Relaxed structures: amorphous SiO2/HfO2 with an oxide layer of 75% Nb and 25% U

Each slab has the added oxide between SiO2 below and HfO2 above. Learned potentials melted, quenched and relaxed it. DFT then relaxed only its middle, for up to 12 steps.

A slab (Hf24Nb6O117Si24U2), relaxed in r2SCAN:
173
Lattice="10.5 0 0 0 10.5 0 0 0 30" pbc="T T F"
O 3.003 5.303 5.22
O 2.218 7.992 5.254
O 0.328 6.162 5.453
O 0.389 10.054 5.49
O 3.007 0.001 5.783
O 3.948 2.685 5.774
Si 1.937 6.441 5.758
O 8.006 0.011 5.911
O 5.602 4.932 6
O 9.13 8.247 5.979
Si 1.809 9.397 6.016
Si 4.059 4.326 6.066
O 8.254 5.712 6.218
Si 9.542 6.713 6.331
Si 9.46 9.825 6.274
Si 3.913 1.186 6.493
O 5.473 0.71 6.649
Si 6.841 5.403 6.998
Si 6.946 0.243 7.155
O 2.064 6.485 7.383
O 3.537 4.511 7.547
O 1.465 8.93 7.578
O 6.519 6.773 7.821
O 9.767 10.467 7.764
O 3.166 1.264 7.938
O 10.076 6.903 7.858
O 6.835 9.361 8.025
O 7.665 1.368 8.106
O 7.048 4.171 8.053
Si 1.074 7.456 8.219
Si 9.141 1.09 8.78
Si 6.793 7.977 8.88
O 10.055 2.446 9.016
O 1.905 3.607 9.084
Si 3.522 4.201 9.205
Si 3.436 1.207 9.517
Si 6.61 4.303 9.633
O 5.102 4.729 9.583
O 0.971 7.348 9.823
O 5.442 7.986 9.758
O 4.457 10.45 9.775
O 3.957 2.664 9.941
Si 0.581 3.375 9.901
O 7.998 7.884 9.938
O 8.918 0.332 10.171
O 3.02 5.527 10.188
O 10.473 4.833 10.307
O 2.159 0.67 10.407
O 6.913 2.958 10.538
O 7.444 5.425 10.513
Si 4.559 9.049 10.554
Si 0.373 6.274 10.913
O 3.228 8.211 10.941
Si 8.015 6.787 11.129
Si 2.976 6.64 11.309
O 0.816 2.631 11.359
Si 9.113 0.457 11.741
Si 1.38 1.165 11.72
O 9.529 6.763 11.66
O 5.335 9.386 11.941
O 0.14 0.18 12.137
Si 7.151 2.507 12.052
O 1.54 6.383 12.05
O 8.653 1.931 12.256
O 8.046 9.899 12.377
O 6.173 1.28 12.539
O 7.191 7.257 12.493
O 4.044 6.49 12.623
Si 6.479 10.201 12.678
O 2.292 1.097 13.089
O 6.946 3.695 13.131
O 1.235 3.303 14.208
O 6.351 9.566 14.196
Nb 4.02 6.554 14.447
Nb 7.275 7.568 14.357
Si 6.595 4.376 14.518
O 5.001 4.752 14.603
O 7.487 5.698 14.709
O 3.496 8.599 14.746
Nb 2.282 1.836 14.837
O 2.519 5.874 15.055
O 10.408 6.066 15.063
O 4.156 1.608 15.168
O 8.654 8.241 15.262
O 5.605 7.443 15.393
Nb 0.869 4.64 15.567
U 4.71 9.754 15.706
O 6.711 3.362 15.851
O 9.75 3.465 15.884
O 2.696 3.464 16.114
O 1.577 0.819 16.214
Nb 4.525 3.408 16.478
O 5.947 0.231 16.626
O 0.945 8.33 16.683
Nb 8.415 2.763 16.911
U 9.976 7.333 16.921
O 8.697 1.014 16.957
O 4.662 5.097 17.188
O 8.564 6.12 17.265
O 1.033 5.324 17.354
O 3.807 9.804 17.504
O 4.556 2.337 17.92
Hf 1.53 0.581 18.323
O 9.427 8.863 18.411
O 9.052 3.546 18.486
O 1.685 2.519 18.623
O 6.92 1.674 18.788
O 6.665 9.608 18.821
Hf 5.106 0.46 18.862
O 6.653 6.926 18.935
O 3.191 7.063 18.893
Hf 8.4 0.164 19.043
O 10.232 0.991 19.091
Hf 4.9 5.851 19.089
O 10.219 6.508 19.168
Hf 8.232 5.545 19.349
Hf 1.669 5.601 19.319
O 6.398 4.458 19.364
O 3.158 0.688 19.49
O 3.479 4.53 19.708
O 1.348 9.294 19.762
Hf 2.932 2.614 20.277
Hf 10.191 2.739 20.34
Hf 10.135 8.217 20.337
Hf 6.632 8.316 20.412
Hf 3.079 8.409 20.416
O 4.824 9.448 20.394
Hf 6.865 2.86 20.462
O 1.048 4.2 20.509
O 4.995 1.904 20.711
O 8.462 9.409 20.678
O 8.42 1.543 20.843
O 8.537 4.13 20.773
O 4.91 6.912 20.888
O 8.343 6.899 20.865
O 1.488 6.984 20.897
O 1.315 1.637 21.026
O 3.143 2.818 22.545
O 6.64 2.819 22.542
O 10.141 2.82 22.542
O 3.143 8.066 22.529
O 6.646 8.069 22.528
O 10.15 8.066 22.526
O 3.144 0.291 22.733
O 6.643 0.292 22.736
O 10.146 0.292 22.73
O 3.146 5.536 22.728
O 6.644 5.539 22.721
O 10.145 5.538 22.726
Hf 1.395 1.407 23.024
Hf 4.894 1.408 23.029
Hf 8.395 1.408 23.026
Hf 1.396 6.653 23.009
Hf 4.895 6.655 23.007
Hf 8.395 6.657 23.007
Hf 3.145 4.071 24.127
Hf 6.644 4.074 24.122
Hf 10.143 4.072 24.124
Hf 3.144 9.315 24.117
Hf 6.645 9.317 24.118
Hf 10.146 9.315 24.114
O 1.39 2.773 24.499
O 4.896 2.776 24.502
O 8.392 2.778 24.498
O 1.395 5.216 24.542
O 4.896 5.22 24.543
O 8.392 5.222 24.541
O 1.394 8.017 24.485
O 4.898 8.023 24.48
O 8.397 8.024 24.48
O 1.395 10.46 24.546
O 8.398 10.464 24.547
O 4.891 10.463 24.551

A slab (Hf24Nb6O117Si24U2), relaxed in r2SCAN:
173
Lattice="10.5 0 0 0 10.5 0 0 0 30" pbc="T T F"
O 0.218 3.483 5.348
O 7.656 1.917 5.421
O 2.867 2.865 5.386
O 5.545 3.432 5.352
O 0.972 0.906 5.484
O 0.403 8.743 5.541
O 8.999 10.304 5.541
O 10.279 6.094 5.658
O 8.203 4.44 5.757
Si 1.363 2.436 5.875
Si 7.058 3.302 5.969
Si 9.795 4.607 6.108
O 2.228 7.192 6.071
Si 0.024 10.211 6.062
Si 4.264 2.882 6.232
Si 7.805 0.562 6.286
Si 0.621 7.326 6.281
O 6.435 10.212 6.282
O 4.045 9.175 6.531
O 4.459 1.349 6.761
Si 3.308 7.849 7.08
Si 5.028 10.358 7.064
O 4.31 6.599 7.369
O 1.403 2.57 7.496
O 6.815 3.069 7.54
O 4.238 3.925 7.489
O 10.083 4.404 7.72
O 0.079 10.281 7.7
O 8.265 0.832 7.831
O 2.075 5.135 7.901
O 0.199 7.421 7.866
Si 3.682 5.298 8.123
Si 1.043 3.939 8.296
O 2.537 8.238 8.468
O 5.268 10.115 8.643
Si 9.358 0.05 8.752
Si 1.158 7.774 9.149
Si 6.711 3.189 9.194
O 8.592 9.18 9.263
O 5.189 2.825 9.703
O 4.047 5.612 9.671
O 1.229 3.588 9.85
O 7.274 4.654 9.759
O 9.931 0.884 10.012
O 7.53 2.006 9.965
O 1.707 6.588 10.132
Si 4.75 9.498 10.075
O 0.695 8.882 10.233
O 6.052 8.591 10.353
O 3.711 8.325 10.502
Si 7.625 8.737 10.496
Si 3.295 6.729 10.597
O 4.266 0.392 10.784
O 7.98 7.16 10.869
Si 4.623 1.988 10.996
Si 7.902 5.519 11.029
O 9.471 5.085 11.324
Si 7.37 1.254 11.408
Si 1.714 3.294 11.375
O 7.619 10.142 11.404
O 3.283 2.8 11.465
Si 10.126 1.039 11.623
O 0.832 2.047 11.922
Si 0.754 8.774 11.889
O 5.957 1.834 11.988
O 3.466 6.329 12.116
O 8.726 1.759 12.217
O 1.326 4.635 12.229
O 0.134 7.306 12.219
O 10.363 10.086 12.3
O 7.212 4.935 12.405
Si 0.09 5.699 12.377
O 2.114 8.83 12.723
Nb 3.489 7.592 13.597
O 5.381 7.761 13.701
U 8.365 3.842 13.825
O 9.943 5.594 13.879
O 6.265 10.466 14.317
O 9.791 2.967 14.438
O 8.165 8.245 14.791
O 7.157 2.59 14.861
O 2.823 6.636 14.854
O 3.564 9.284 14.881
O 7.843 5.302 15.266
U 6.159 8.936 15.267
Hf 9.411 7.014 15.48
O 1.109 0.829 15.603
O 0.557 8.251 15.592
Nb 1.885 9.594 15.68
O 5.027 4.862 16.262
O 6.042 7.411 16.399
O 4.862 1.796 16.503
Nb 6.559 1.767 16.578
Nb 6.552 5.394 16.798
O 6.978 10.301 16.872
O 9.653 2.814 17.196
O 9.638 10.336 17.233
Nb 0.184 1.341 17.27
O 8.738 6.711 17.306
O 2.507 9.884 17.339
O 7.153 3.529 17.372
O 6.989 1.449 18.645
O 1.501 1.72 18.676
O 6.718 5.639 18.732
Hf 8.102 10.071 18.682
O 7.089 8.299 18.887
O 1.77 4.903 19.041
Hf 8.424 3.077 19.056
O 1.855 8.219 19.139
O 4.368 8.318 19.138
O 9.463 1.292 19.207
O 4.129 1.374 19.193
O 4.25 4.853 19.183
O 9.288 4.96 19.228
O 9.497 8.448 19.199
Nb 8.407 6.804 19.314
Hf 3.165 9.957 19.298
Hf 3.037 3.188 19.472
Hf 3.003 6.584 19.564
O 6.893 3.259 20.415
Hf 5.723 1.417 20.486
Hf 5.765 4.982 20.538
O 6.939 10.233 20.477
Hf 0.415 1.365 20.641
Hf 0.426 4.879 20.581
Hf 5.838 8.436 20.552
Hf 0.475 8.458 20.615
O 1.725 10.258 20.625
O 7.062 6.692 20.843
O 1.687 3.107 20.893
O 4.428 3.15 21.043
O 9.655 3.134 20.967
O 1.671 6.564 21.01
O 9.678 6.691 20.961
O 4.474 10.114 21.019
O 4.453 6.647 21.052
O 9.787 10.148 21.135
O 0.349 1.405 22.703
O 5.598 1.404 22.701
O 0.35 4.905 22.704
O 5.6 4.906 22.704
O 0.35 8.404 22.703
O 5.6 8.404 22.704
O 3.071 1.402 22.898
O 8.322 1.402 22.897
O 3.071 4.901 22.898
O 8.322 4.901 22.899
O 3.072 8.4 22.899
O 8.321 8.401 22.899
Hf 4.185 3.151 23.186
Hf 9.437 3.151 23.187
Hf 4.186 6.651 23.188
Hf 9.436 6.652 23.187
Hf 4.185 10.152 23.186
Hf 9.435 10.152 23.186
Hf 1.599 1.4 24.287
Hf 6.849 1.4 24.287
Hf 1.599 4.9 24.289
Hf 6.85 4.9 24.288
Hf 1.6 8.398 24.288
Hf 6.849 8.399 24.287
O 2.745 3.15 24.712
O 7.995 3.15 24.711
O 0.303 3.154 24.661
O 5.554 3.154 24.659
O 2.744 6.648 24.711
O 7.994 6.649 24.711
O 0.303 6.655 24.663
O 5.553 6.654 24.662
O 2.745 10.15 24.709
O 7.995 10.149 24.709
O 0.304 10.154 24.66
O 5.553 10.155 24.66

A slab (Hf24Nb6O117Si24U2), relaxed in r2SCAN:
173
Lattice="10.5 0 0 0 10.5 0 0 0 30" pbc="T T F"
O 1.528 5.65 5.247
O 10.086 7.745 5.346
O 2.357 2.89 5.448
O 7.409 8.107 5.434
O 4.692 8.739 5.387
O 2.846 0.21 5.495
O 0.362 1.265 5.522
O 3.949 4.829 5.871
Si 0.961 7.053 5.928
O 2.122 8.178 5.866
O 8.904 10.155 5.915
Si 1.901 1.433 6.01
Si 2.369 4.428 6.001
O 8.444 2.309 6.147
Si 8.849 8.543 6.067
Si 3.306 9.261 6.094
O 6.804 4.389 6.16
Si 5.981 8.136 6.198
Si 9.491 1.085 6.367
Si 5.364 5.053 6.641
O 5.612 6.641 6.681
Si 8.04 3.655 6.971
O 9.398 4.539 7.222
O 0.579 6.617 7.445
O 1.598 4.3 7.457
O 6.166 9.104 7.505
O 1.927 1.31 7.643
O 8.875 8.168 7.641
O 3.611 9.394 7.693
O 9.86 1.13 7.954
Si 0.256 5.11 7.96
O 5.057 4.369 8.072
O 7.438 3.297 8.448
Si 4.966 9.235 8.584
Si 0.757 1.27 8.759
Si 6.062 3.714 9.174
Si 8.739 8.145 9.226
O 0.148 5.12 9.546
O 4.778 0.004 9.587
O 5.12 7.987 9.619
O 1.241 10.471 9.624
O 5.539 2.355 9.789
O 10.247 8.389 9.757
O 0.633 2.421 9.867
O 7.789 9.32 9.874
O 8.252 6.771 9.973
Si 4.497 1.352 10.424
O 6.266 4.712 10.402
O 3.096 2.137 10.486
Si 0.344 9.614 10.631
Si 1.65 2.519 11.148
Si 0.663 5.373 11.053
O 1.757 6.543 11.138
O 9.643 0.033 11.195
Si 4.784 7.946 11.208
O 3.322 8.541 11.418
Si 8.284 9.694 11.401
O 1.399 4.053 11.632
Si 8.5 6.683 11.608
O 4.852 6.44 11.745
Si 5.925 5.241 11.88
O 9.865 5.853 11.915
O 0.961 8.973 11.947
O 4.89 1.017 11.986
Si 2.054 7.815 12.079
O 8.533 8.237 12.133
O 7.368 0.215 12.22
O 5.67 8.88 12.199
O 1.452 1.564 12.414
O 7.33 5.881 12.393
Si 5.864 10.398 12.704
O 5.29 4.111 12.854
O 2.198 7.454 13.628
O 5.68 0.361 14.229
O 7.235 2.858 14.165
U 5.306 2.505 14.285
Hf 1.372 1.363 14.384
O 3.415 2.236 14.378
O 10.067 2.159 14.47
O 1.046 10.02 14.609
Nb 8.873 3.345 15.249
Hf 1.726 8.299 15.313
O 10.419 4.553 15.553
O 7.91 5.082 15.781
O 0.099 7.359 16.139
O 3.26 9.431 16.073
O 5.468 2.62 16.329
O 2.47 6.562 16.278
O 1.766 1.644 16.525
O 8.348 2.493 16.712
Nb 0.612 5.727 16.844
O 5.496 5.559 16.928
O 2.07 4.191 17.037
O 7.45 7.705 17.084
O 9.313 9.979 17.237
Nb 7.254 5.799 17.316
O 6.546 0.24 17.812
Hf 3.649 5.878 17.778
O 4.407 7.785 17.879
Nb 3.624 9.44 17.873
Nb 7.867 9.375 17.919
Hf 6.596 2.289 18.004
U 2.366 2.533 18.12
O 9.733 5.248 18.093
O 3.83 0.893 18.474
O 7.34 4.218 18.531
O 1.93 9.046 18.47
O 3.961 3.909 18.571
O 1.725 6.139 18.732
O 8.289 1.968 19.206
O 1.155 0.904 19.324
O 7.863 6.569 19.377
O 0.772 3.479 19.453
Hf 9.197 3.925 19.608
O 4.548 6.085 19.727
O 5.633 2.388 19.858
O 8.229 9.321 19.852
O 4.533 9.363 19.905
Hf 1.198 9.394 20.315
Hf 4.511 0.807 20.569
O 3.085 2.48 20.621
Hf 4.585 4.149 20.557
Hf 1.191 6.183 20.632
O 10.31 7.86 20.619
Hf 8.275 0.83 20.79
Nb 8.264 7.399 20.859
Hf 4.546 7.623 20.927
O 2.452 7.829 20.919
Hf 1.021 1.975 20.961
O 9.757 5.337 21.087
O 9.593 2.579 21.172
O 2.622 0.019 21.305
O 10.123 0.029 21.257
O 6.379 0.255 21.301
O 6.243 4.819 21.349
O 2.77 5.055 21.306
O 6.522 7.877 21.316
O 1.085 1.218 22.887
O 4.586 1.216 22.889
O 8.089 1.219 22.888
O 1.088 6.466 22.886
O 4.587 6.467 22.884
O 8.087 6.469 22.886
O 1.091 3.94 23.082
O 4.589 3.94 23.083
O 8.089 3.942 23.081
O 1.093 9.191 23.084
O 4.59 9.19 23.084
O 8.089 9.192 23.083
Hf 2.84 5.055 23.37
Hf 6.339 5.055 23.369
Hf 9.84 5.055 23.369
Hf 2.842 10.305 23.374
Hf 6.339 10.306 23.373
Hf 9.841 10.305 23.371
Hf 1.09 2.469 24.471
Hf 4.59 2.47 24.473
Hf 8.09 2.47 24.471
Hf 1.091 7.718 24.47
Hf 4.589 7.717 24.471
Hf 8.088 7.719 24.47
O 2.837 1.177 24.843
O 6.339 1.177 24.843
O 9.84 1.173 24.843
O 2.841 6.426 24.84
O 6.338 6.426 24.84
O 9.838 6.423 24.841
O 2.84 3.618 24.9
O 6.34 3.617 24.897
O 9.84 3.615 24.894
O 2.84 8.867 24.902
O 6.339 8.866 24.899
O 9.84 8.863 24.894

A slab (Hf24Nb6O117Si24U2), relaxed in r2SCAN:
173
Lattice="10.5 0 0 0 10.5 0 0 0 30" pbc="T T F"
O 2.196 9.582 5.231
O 3.457 1.497 5.37
O 4.907 9.695 5.39
O 2.229 6.995 5.516
O 3.56 4.339 5.614
O 10.252 8.343 5.747
Si 3.481 10.419 5.801
Si 1.383 8.343 5.95
O 7.583 8.795 6.001
Si 3.714 2.834 6.3
Si 2.72 5.62 6.28
O 10.402 2.577 6.511
Si 6.082 9.27 6.466
O 9.355 0.16 6.586
O 1.267 4.969 6.601
Si 9.071 9.065 6.657
O 5.261 2.635 6.821
O 6.335 0.138 7.282
Si 0.986 3.529 7.275
O 5.471 8.047 7.33
Si 9.438 1.567 7.367
O 2.467 2.821 7.397
O 3.37 10.364 7.442
O 7.912 2.169 7.52
O 3.667 6.087 7.527
Si 6.341 1.71 7.637
O 1.453 8.596 7.556
O 9.073 8.654 8.246
Si 4.519 7.212 8.339
Si 2.511 9.425 8.46
O 0.241 3.894 8.648
O 10.253 1.353 8.761
O 9.43 6.233 8.987
O 3.45 8.221 9.05
O 5.931 1.893 9.175
O 7.226 7.529 9.357
Si 8.811 7.637 9.402
O 5.091 6.402 9.632
O 1.571 10.148 9.578
Si 10.137 4.954 9.692
Si 0.56 0.84 10.098
Si 6.289 7.011 10.528
O 8.96 4.245 10.577
O 0.914 5.363 10.598
O 1.67 1.8 10.819
Si 5.999 2.076 10.756
O 9.302 8.096 10.831
O 4.455 1.864 11.228
O 6.462 3.543 11.237
O 9.886 0.633 11.279
O 7.205 1.126 11.316
O 5.95 8.318 11.398
O 7.069 5.978 11.475
Si 7.704 4.501 11.577
Si 2.942 2.186 11.77
O 2.785 3.793 11.887
Si 1.778 5.043 11.925
O 1.001 8.305 12.064
O 3.527 8.835 12.126
Si 8.49 0.698 12.2
O 2.718 6.312 12.242
Si 5.069 8.886 12.589
Si 2.394 7.837 12.665
Nb 9.687 8.416 12.69
O 8.271 9.686 12.728
O 5.354 10.416 13.011
O 8.294 4.304 13.081
O 0.643 4.823 13.077
O 2.943 1.445 13.231
O 9.199 6.83 13.449
O 8.559 1.557 13.61
O 5.255 7.933 13.907
Nb 9.646 5.051 14.193
O 2.424 7.877 14.309
O 10.459 9.106 14.307
U 4.56 1.047 14.568
O 4.808 2.992 14.648
O 6.545 0.766 15.225
Si 8.038 1.422 15.166
O 4.043 5.799 15.313
O 10.198 3.726 15.431
Nb 4.264 7.612 15.475
O 4.009 9.758 15.502
O 2.17 3.742 15.571
O 0.362 6.143 15.573
O 8.22 5.53 15.691
Hf 0.832 8.095 15.694
O 7.778 2.835 15.948
O 9.121 0.609 16.062
U 3.81 3.979 16.382
O 3.674 1.582 16.498
O 1.136 10.171 16.692
O 2.642 8.025 16.836
O 5.658 4.34 16.895
O 5.468 7.733 16.867
Nb 7.626 4.436 16.996
Nb 0.587 4.513 16.958
O 9.683 8.608 16.993
Si 10.018 10.222 17.072
O 2.34 5.365 17.428
Hf 3.195 10.148 17.392
O 9.411 3.853 17.899
O 1.317 3.068 17.992
O 0.262 6.105 18.21
O 7.639 5.972 18.372
O 9.74 0.281 18.587
O 4.942 0.353 18.576
O 4.176 6.133 18.684
Nb 2.189 6.926 18.716
O 4.015 3.433 18.793
O 7.203 3.431 18.849
Hf 9.294 7.403 18.924
Hf 5.612 7.558 18.906
O 3.764 8.607 18.941
O 7.489 8.547 18.955
O 2.271 0.328 19.114
O 0.763 8.324 19.151
Hf 9.152 2.372 19.337
Hf 5.568 2.2 19.381
Hf 2.25 2.386 19.607
O 7.454 1.207 19.886
O 0.402 1.672 20.288
Hf 0.599 10.088 20.34
Hf 4.082 5.004 20.447
Hf 7.551 5.047 20.419
O 2.409 6.331 20.393
Hf 3.93 10.089 20.45
O 5.854 6.245 20.498
O 8.944 6.432 20.55
Hf 7.524 9.853 20.461
O 4.022 1.562 20.554
O 5.697 9.059 20.839
O 8.974 3.551 20.867
O 5.706 3.66 20.929
O 9.333 9.152 20.86
O 2.464 3.757 20.963
O 2.247 9.224 21.068
O 0.509 4.973 22.629
O 4.008 4.972 22.63
O 7.511 4.974 22.629
O 0.509 10.222 22.611
O 4.005 10.22 22.61
O 7.508 10.221 22.613
O 4.013 2.448 22.819
O 7.512 2.45 22.821
O 0.51 2.45 22.82
O 0.509 7.695 22.812
O 4.01 7.696 22.814
O 7.51 7.695 22.812
Hf 2.262 3.564 23.115
Hf 5.761 3.564 23.116
Hf 9.261 3.566 23.115
Hf 2.26 8.813 23.096
Hf 5.76 8.812 23.095
Hf 9.26 8.811 23.096
Hf 0.511 0.975 24.198
Hf 4.011 0.974 24.198
Hf 7.512 0.975 24.2
Hf 0.51 6.231 24.208
Hf 4.01 6.232 24.209
Hf 7.509 6.232 24.21
O 2.261 2.125 24.635
O 5.763 2.125 24.638
O 9.261 2.124 24.637
O 2.258 4.94 24.584
O 5.76 4.94 24.584
O 9.258 4.94 24.584
O 2.259 7.381 24.629
O 5.76 7.382 24.631
O 9.259 7.381 24.631
O 2.261 10.187 24.564
O 5.759 10.187 24.562
O 9.263 10.185 24.563

A slab (Hf24Nb6O117Si24U2), relaxed in r2SCAN:
173
Lattice="10.5 0 0 0 10.5 0 0 0 30" pbc="T T F"
O 2.8 1.732 5.187
O 3.78 4.45 5.28
O 2.109 9.531 5.42
O 5.702 6.305 5.535
O 2.849 6.98 5.612
Si 4.111 5.93 5.931
Si 3.501 2.99 5.97
O 8.087 7.658 6.006
Si 2.239 0.499 6.118
O 0.204 7.961 6.318
Si 1.842 8.138 6.261
O 8.111 5.045 6.408
Si 7.133 6.383 6.408
O 0.777 1.049 6.545
O 4.866 2.257 6.46
O 9.102 10.183 6.523
O 8.94 2.442 6.833
Si 9.228 8.556 6.775
Si 9.775 1.052 7.132
O 2.535 3.349 7.234
O 3.264 0.193 7.399
Si 8.142 3.76 7.433
O 4.159 5.885 7.555
O 6.579 3.515 7.711
O 2.259 8.384 7.83
Si 5.511 2.351 7.934
O 6.653 6.576 7.95
O 4.837 8.443 7.964
Si 3.508 9.333 8.293
Si 5.133 6.892 8.398
O 8.918 8.432 8.366
O 6.283 1.079 8.58
O 9.939 0.973 8.752
Si 2.794 3.078 8.803
O 8.663 4.085 8.944
O 4.367 2.756 9.003
Si 9.239 9.865 9.28
O 1.973 1.929 9.621
O 2.713 4.377 9.805
O 3.31 9.611 9.84
O 4.859 6.765 9.971
O 7.839 10.182 10.026
Si 6.939 1.02 10.091
O 10.324 9.354 10.331
O 7.881 2.247 10.458
Si 8.402 3.776 10.491
O 7.288 4.762 11.119
Si 1.927 1.69 11.238
O 5.841 1.039 11.292
O 9.744 3.866 11.391
Si 3.188 4.229 11.361
Si 3.102 9.56 11.436
Si 4.585 6.894 11.567
O 0.547 0.999 11.703
O 3.12 0.686 11.763
O 4.484 3.311 11.754
Si 0.257 9.885 11.785
O 3.451 5.727 11.901
O 2.009 3.183 11.968
O 4.109 8.412 11.96
O 1.662 9.114 12.043
Si 5.466 2.172 12.412
O 5.909 6.596 12.406
O 9.612 9.594 12.864
O 6.663 3.068 13.028
Nb 6.832 4.992 13.008
O 0.912 5.44 13.319
U 10.404 3.851 13.408
O 8.507 5.178 13.6
O 4.977 1.364 13.751
O 9.535 2.373 13.886
O 7.916 8.165 14.487
O 5.627 5.178 14.643
O 1.782 3.179 14.836
O 3.131 6.383 14.866
U 9.192 9.348 14.897
O 0.222 7.713 14.966
O 4.796 9.2 15.137
O 7.181 0.283 15.208
O 0.487 10.422 15.152
Nb 1.223 6.258 15.281
Nb 5.462 0.604 15.412
O 3.132 0.981 15.624
O 10.373 4.766 15.551
Si 4.407 5.614 15.569
Si 1.821 0.09 16.056
O 3.821 4.299 16.343
Nb 2.555 2.87 16.405
O 2.378 9.112 16.489
O 5.615 2.251 16.629
O 8.067 3.372 16.774
O 4.859 6.712 16.76
Nb 4.178 8.616 16.777
O 8.813 9.014 16.902
O 1.502 6.319 17.08
O 1.38 1.076 17.263
Nb 9.742 4.231 17.325
O 8.731 5.827 17.293
O 1.192 3.617 17.383
O 5.044 10.177 17.375
Si 6.626 3.204 17.491
Hf 8.649 7.527 18.195
O 6.165 4.517 18.408
O 6.638 7.564 18.733
O 3.509 7.729 18.693
O 3.373 2.308 18.774
O 6.87 2.257 18.844
O 9.659 2.737 18.761
O 0.083 7.828 18.785
O 10.408 5.119 19.001
O 3.285 5.163 19.095
Hf 5.043 6.293 19.103
O 10.281 0.054 19.193
Hf 1.558 6.352 19.174
O 3.254 10.326 19.159
O 6.873 10.337 19.204
Hf 5.016 0.939 19.281
Hf 1.627 1.026 19.283
Hf 8.53 1.05 19.508
O 8.593 7.877 20.276
Hf 3.271 3.661 20.425
O 1.441 2.569 20.519
Hf 6.789 3.69 20.55
Hf 10.164 3.797 20.533
Hf 3.34 8.845 20.547
Hf 6.792 8.805 20.52
Hf 10.38 8.95 20.506
O 5.048 2.466 20.666
O 1.655 7.724 20.7
O 5.045 7.663 20.708
O 8.456 2.399 20.942
O 8.425 4.928 20.934
O 5.177 5.033 20.87
O 1.5 5.029 20.953
O 5.03 10.235 20.956
O 1.567 10.26 20.993
O 8.582 10.214 21.062
O 3.288 3.833 22.634
O 6.788 3.831 22.636
O 10.288 3.833 22.638
O 3.289 9.081 22.635
O 6.788 9.082 22.636
O 10.287 9.083 22.634
O 3.288 1.108 22.831
O 6.789 1.109 22.832
O 10.288 1.11 22.832
O 3.288 6.359 22.833
O 6.79 6.358 22.832
O 10.29 6.361 22.829
Hf 1.538 5.247 23.12
Hf 5.038 5.247 23.12
Hf 8.539 5.246 23.12
Hf 1.537 10.497 23.117
Hf 5.038 10.496 23.119
Hf 8.537 10.498 23.119
Hf 3.289 2.582 24.218
Hf 6.788 2.584 24.22
Hf 10.289 2.582 24.22
Hf 3.289 7.832 24.22
Hf 6.79 7.831 24.219
Hf 10.289 7.831 24.218
O 1.538 1.436 24.643
O 5.038 1.436 24.644
O 8.539 1.438 24.645
O 1.541 3.877 24.592
O 5.034 3.877 24.593
O 8.535 3.878 24.594
O 1.537 6.686 24.645
O 5.039 6.686 24.644
O 8.541 6.686 24.645
O 1.537 9.127 24.59
O 5.038 9.127 24.593
O 8.537 9.127 24.592
